Relaxed structures: I41/amd Mo2N(100) on Cmcm AgCuS(010)

2 cells of Mo2N(100) on 2 of AgCuS(010), with [001] along [100]; the film is strained by −0.6% and −4.7% in the plane and +1.5% along its normal. The learned potential PET-MAD placed the film on the substrate, for up to three pairs of terminations. DFT then relaxed up to 6 Å on each side of the interface, with the rest of the substrate held and the rest of the film rigid, and the same atoms of each slab alone.

The interface (28 Ag, 28 Cu, 48 Mo, 24 N and 28 S atoms), relaxed in r2SCAN+rVV10:
156
Lattice="7.8679 0 0 0 8.1124 0 0 0 50.4" pbc="T T F"
S 0.013 6.081 7.472
S 3.947 6.081 7.472
Cu 1.98 6.078 8.529
Cu 5.914 6.078 8.529
Ag 0.013 4.114 8.892
Ag 3.947 4.114 8.892
Ag 0.008 8.044 8.897
Ag 3.942 8.044 8.897
Cu 1.973 2.011 9.423
Cu 5.907 2.011 9.423
S 0.005 2.028 10.178
S 3.939 2.028 10.178
S 1.974 6.084 10.873
S 5.908 6.084 10.873
Cu 0.008 6.078 11.953
Cu 3.942 6.078 11.953
Ag 1.974 4.082 12.275
Ag 5.908 4.082 12.275
Ag 1.966 8.078 12.29
Ag 5.9 8.078 12.29
Cu 3.933 2.024 12.501
Cu 7.867 2.024 12.501
S 1.967 2.028 13.594
S 5.901 2.028 13.594
S 0 6.084 14.231
S 3.934 6.084 14.231
Cu 1.967 6.084 15.316
Cu 5.901 6.084 15.316
Ag 0 0 15.592
Ag 3.934 0 15.592
Ag 0 4.056 15.592
Ag 3.934 4.056 15.592
Cu 1.967 2.028 15.868
Cu 5.901 2.028 15.868
S 0 2.028 16.953
S 3.934 2.028 16.953
S 1.967 6.084 17.59
S 5.901 6.084 17.59
Cu 0 6.084 18.675
Cu 3.934 6.084 18.675
Ag 1.967 0 18.951
Ag 5.901 0 18.951
Ag 1.967 4.056 18.951
Ag 5.901 4.056 18.951
Cu 0 2.028 19.227
Cu 3.934 2.028 19.227
S 1.967 2.028 20.313
S 5.901 2.028 20.313
S 0 6.084 20.949
S 3.934 6.084 20.949
Cu 1.967 6.084 22.034
Cu 5.901 6.084 22.034
Ag 0 0 22.31
Ag 3.934 0 22.31
Ag 0 4.056 22.31
Ag 3.934 4.056 22.31
Cu 1.967 2.028 22.587
Cu 5.901 2.028 22.587
S 0 2.028 23.672
S 3.934 2.028 23.672
S 1.967 6.084 24.308
S 5.901 6.084 24.308
Cu 0.027 6.023 25.329
Ag 5.787 3.96 25.513
Cu 3.965 6.103 25.544
Ag 5.88 0.001 25.681
Ag 2.048 4.104 25.796
Cu 3.9 2 25.91
Ag 1.978 8.022 25.871
Cu 0.018 2.021 25.999
S 5.843 2.026 27.034
S 2.019 2.029 27.077
Cu 5.468 5.865 27.561
S 7.713 5.956 27.588
S 3.32 6.145 27.784
Ag 7.294 3.788 28.651
Ag 6.594 7.932 28.7
Cu 1.364 5.877 29.265
Cu 2.4 1.969 29.355
S 0.1 1.68 29.688
Ag 3.789 7.819 29.745
Ag 5.662 5.671 30.092
Cu 5.662 1.702 30.199
S 3.768 3.509 30.393
N 1.738 5.749 31.112
Mo 3.836 1.606 32.006
Mo 1.801 3.745 31.999
N 7.62 3.682 32.009
Mo 1.798 7.659 32.028
N 7.569 7.71 31.985
N 1.738 1.642 32.131
Mo 7.53 1.637 32.092
Mo 5.552 3.707 32.112
Mo 3.588 5.688 32.109
Mo 7.757 5.698 32.122
Mo 5.487 7.686 32.063
Mo 1.586 1.64 34.144
N 3.675 1.626 34.149
Mo 5.752 1.637 34.144
Mo 3.482 3.661 34.149
Mo 7.653 3.653 34.111
Mo 3.476 7.713 34.128
Mo 7.655 7.734 34.086
N 5.563 3.677 34.18
Mo 1.628 5.684 34.153
N 3.709 5.69 34.168
Mo 5.799 5.698 34.224
N 5.565 7.719 34.161
Mo 7.508 1.634 36.328
Mo 1.778 3.658 36.278
N 7.578 3.663 36.321
N 1.7 5.691 36.301
Mo 1.771 7.722 36.279
N 7.573 7.719 36.314
N 1.703 1.636 36.361
Mo 3.763 1.63 36.357
Mo 5.522 3.667 36.362
Mo 3.756 5.687 36.361
Mo 7.494 5.692 36.366
Mo 5.52 7.711 36.36
Mo 1.612 1.633 38.439
Mo 5.774 1.636 38.44
Mo 3.502 3.662 38.445
Mo 7.661 3.662 38.439
Mo 1.612 5.689 38.439
Mo 5.774 5.692 38.44
Mo 3.502 7.718 38.445
Mo 7.661 7.718 38.439
N 3.704 1.633 38.561
N 5.567 3.664 38.56
N 3.704 5.689 38.561
N 5.567 7.72 38.56
N 1.599 1.631 40.574
Mo 7.361 1.633 40.6
Mo 1.909 3.66 40.596
N 7.665 3.662 40.572
N 1.599 5.688 40.574
Mo 7.361 5.69 40.6
Mo 1.909 7.716 40.596
N 7.665 7.718 40.572
Mo 3.722 1.632 40.71
Mo 5.545 3.662 40.71
Mo 3.722 5.688 40.71
Mo 5.545 7.718 40.71
Mo 1.532 1.634 42.593
Mo 7.742 3.662 42.593
Mo 1.532 5.69 42.593
Mo 7.742 7.718 42.593
Mo 5.593 1.634 42.705
Mo 3.682 3.662 42.708
Mo 5.593 5.691 42.705
Mo 3.682 7.718 42.708
N 3.501 1.633 43.048
N 5.771 3.661 43.042
N 3.501 5.689 43.048
N 5.771 7.717 43.042

The strained slab of I41/amd Mo2N(100) alone (48 Mo and 24 N atoms), relaxed in r2SCAN+rVV10:
72
Lattice="7.8679 0 0 0 8.1124 0 0 0 25.6" pbc="T T F"
N 1.803 1.634 7.241
N 7.447 3.662 7.237
N 1.803 5.69 7.241
N 7.447 7.718 7.237
Mo 3.829 1.634 7.528
Mo 7.577 1.634 7.526
Mo 1.673 3.662 7.528
Mo 5.423 3.662 7.527
Mo 3.829 5.69 7.527
Mo 7.577 5.69 7.526
Mo 1.673 7.718 7.528
Mo 5.423 7.718 7.527
Mo 1.602 1.634 9.534
Mo 7.651 3.663 9.534
Mo 1.601 5.69 9.534
Mo 7.651 7.718 9.535
N 3.697 1.634 9.551
Mo 5.79 1.634 9.638
Mo 3.463 3.662 9.64
N 5.555 3.662 9.551
N 3.697 5.69 9.55
Mo 5.79 5.69 9.639
Mo 3.463 7.718 9.641
N 5.556 7.719 9.551
N 1.642 1.634 11.671
N 7.61 3.662 11.67
N 1.642 5.69 11.672
N 7.61 7.718 11.67
Mo 3.718 1.634 11.776
Mo 7.441 1.634 11.753
Mo 1.811 3.662 11.752
Mo 5.533 3.662 11.776
Mo 3.718 5.69 11.777
Mo 7.441 5.69 11.752
Mo 1.811 7.718 11.751
Mo 5.533 7.719 11.776
Mo 1.601 1.633 13.842
Mo 5.762 1.636 13.843
Mo 3.49 3.662 13.848
Mo 7.65 3.662 13.842
Mo 1.601 5.689 13.842
Mo 5.762 5.692 13.843
Mo 3.49 7.718 13.848
Mo 7.65 7.718 13.842
N 3.692 1.633 13.964
N 5.556 3.664 13.963
N 3.692 5.689 13.964
N 5.556 7.72 13.963
N 1.587 1.631 15.977
Mo 7.349 1.633 16.003
Mo 1.897 3.66 15.999
N 7.654 3.662 15.975
N 1.587 5.688 15.977
Mo 7.349 5.69 16.003
Mo 1.897 7.716 15.999
N 7.654 7.718 15.975
Mo 3.711 1.632 16.113
Mo 5.533 3.662 16.113
Mo 3.711 5.688 16.113
Mo 5.533 7.718 16.113
Mo 1.521 1.634 17.995
Mo 7.731 3.662 17.996
Mo 1.521 5.69 17.995
Mo 7.731 7.718 17.996
Mo 5.582 1.634 18.108
Mo 3.67 3.662 18.111
Mo 5.582 5.691 18.108
Mo 3.67 7.718 18.111
N 5.759 3.661 18.445
N 5.759 7.717 18.445
N 3.489 1.633 18.451
N 3.489 5.689 18.451
